Relaxed surfaces of Y4SrGa5 (Cmcm)

Miller indices refer to the conventional cell with roughly a = 4.3 Å, b = 55.7 Å, c = 4.1 Å. A slab's termination, or an adsorbate's site, needn't be the most stable one. Unless it was free, the lattice is the bulk crystal's, which may come from another functional.

A (010) slab (10 Ga, 2 Sr and 8 Y atoms, net moment 1.3 μB), relaxed in r2SCAN+rVV10:
20
Lattice="4.0997 0 0 0 4.3532 0 0 0 40.5719" pbc="T T F"
Sr 1.025 0 7.659
Ga 3.075 2.177 8.82
Ga 1.025 2.177 10.358
Y 3.075 0 10.99
Y 1.025 2.177 13.413
Ga 3.075 0 14.088
Ga 1.025 0 15.689
Y 3.075 2.177 16.403
Y 1.025 0 18.788
Ga 3.075 2.177 19.485
Ga 1.025 2.177 21.087
Y 3.075 0 21.784
Y 1.025 2.177 24.169
Ga 3.075 0 24.883
Ga 1.025 0 26.484
Y 3.075 2.177 27.159
Y 1.025 0 29.581
Ga 3.075 2.177 30.213
Ga 1.025 2.177 31.752
Sr 3.075 0 32.913

A (010) slab with GaSr beyond the crystal's formula (16 Ga, 4 Sr and 12 Y atoms, net moment 1.7 μB), relaxed in r2SCAN+rVV10:
32
Lattice="4.0997 0 0 0 4.3532 0 0 0 57.06" pbc="T T F"
Sr 1.025 0 7.317
Ga 3.075 2.177 8.478
Ga 1.025 2.177 10.013
Y 3.075 0 10.648
Y 1.025 2.177 13.066
Ga 3.075 0 13.744
Ga 1.025 0 15.348
Y 3.075 2.177 16.056
Y 1.025 0 18.438
Ga 3.075 2.177 19.146
Ga 1.025 2.177 20.748
Y 3.075 0 21.431
Y 1.025 2.177 23.845
Ga 3.075 0 24.486
Ga 1.025 0 26.053
Sr 3.075 2.177 27.151
Sr 1.025 0 29.909
Ga 3.075 2.177 31.007
Ga 1.025 2.177 32.574
Y 3.075 0 33.215
Y 1.025 2.177 35.629
Ga 3.075 0 36.312
Ga 1.025 0 37.914
Y 3.075 2.177 38.622
Y 1.025 0 41.004
Ga 3.075 2.177 41.712
Ga 1.025 2.177 43.316
Y 3.075 0 43.994
Y 1.025 2.177 46.412
Ga 3.075 0 47.047
Ga 1.025 0 48.582
Sr 3.075 2.177 49.743

A (010) slab with Ga2Sr2 beyond the crystal's formula (12 Ga, 4 Sr and 8 Y atoms, net moment 0.4 μB), relaxed in r2SCAN+rVV10:
24
Lattice="4.0997 0 0 0 4.3532 0 0 0 46.3144" pbc="T T F"
Sr 1.025 0 7.349
Ga 3.075 2.177 8.508
Ga 1.025 2.177 10.048
Y 3.075 0 10.673
Y 1.025 2.177 13.091
Ga 3.075 0 13.777
Ga 1.025 0 15.377
Y 3.075 2.177 16.07
Y 1.025 0 18.481
Ga 3.075 2.177 19.112
Ga 1.025 2.177 20.683
Sr 3.075 0 21.78
Sr 1.025 2.177 24.534
Ga 3.075 0 25.631
Ga 1.025 0 27.203
Y 3.075 2.177 27.833
Y 1.025 0 30.244
Ga 3.075 2.177 30.937
Ga 1.025 2.177 32.537
Y 3.075 0 33.223
Y 1.025 2.177 35.641
Ga 3.075 0 36.267
Ga 1.025 0 37.806
Sr 3.075 2.177 38.965

A (010) slab with Ga4Sr4 beyond the crystal's formula (14 Ga, 6 Sr and 8 Y atoms, net moment 1.3 μB), relaxed in r2SCAN+rVV10:
28
Lattice="4.0997 0 0 0 4.3532 0 0 0 52.6667" pbc="T T F"
Sr 1.025 0 7.245
Ga 3.075 2.177 8.432
Ga 1.025 2.177 9.895
Sr 3.075 0 10.982
Sr 1.025 2.177 13.741
Ga 3.075 0 14.848
Ga 1.025 0 16.403
Y 3.075 2.177 17.043
Y 1.025 0 19.459
Ga 3.075 2.177 20.137
Ga 1.025 2.177 21.736
Y 3.075 0 22.451
Y 1.025 2.177 24.836
Ga 3.075 0 25.532
Ga 1.025 0 27.134
Y 3.075 2.177 27.831
Y 1.025 0 30.215
Ga 3.075 2.177 30.93
Ga 1.025 2.177 32.53
Y 3.075 0 33.208
Y 1.025 2.177 35.624
Ga 3.075 0 36.264
Ga 1.025 0 37.819
Sr 3.075 2.177 38.926
Sr 1.025 0 41.685
Ga 3.075 2.177 42.771
Ga 1.025 2.177 44.235
Sr 3.075 0 45.421
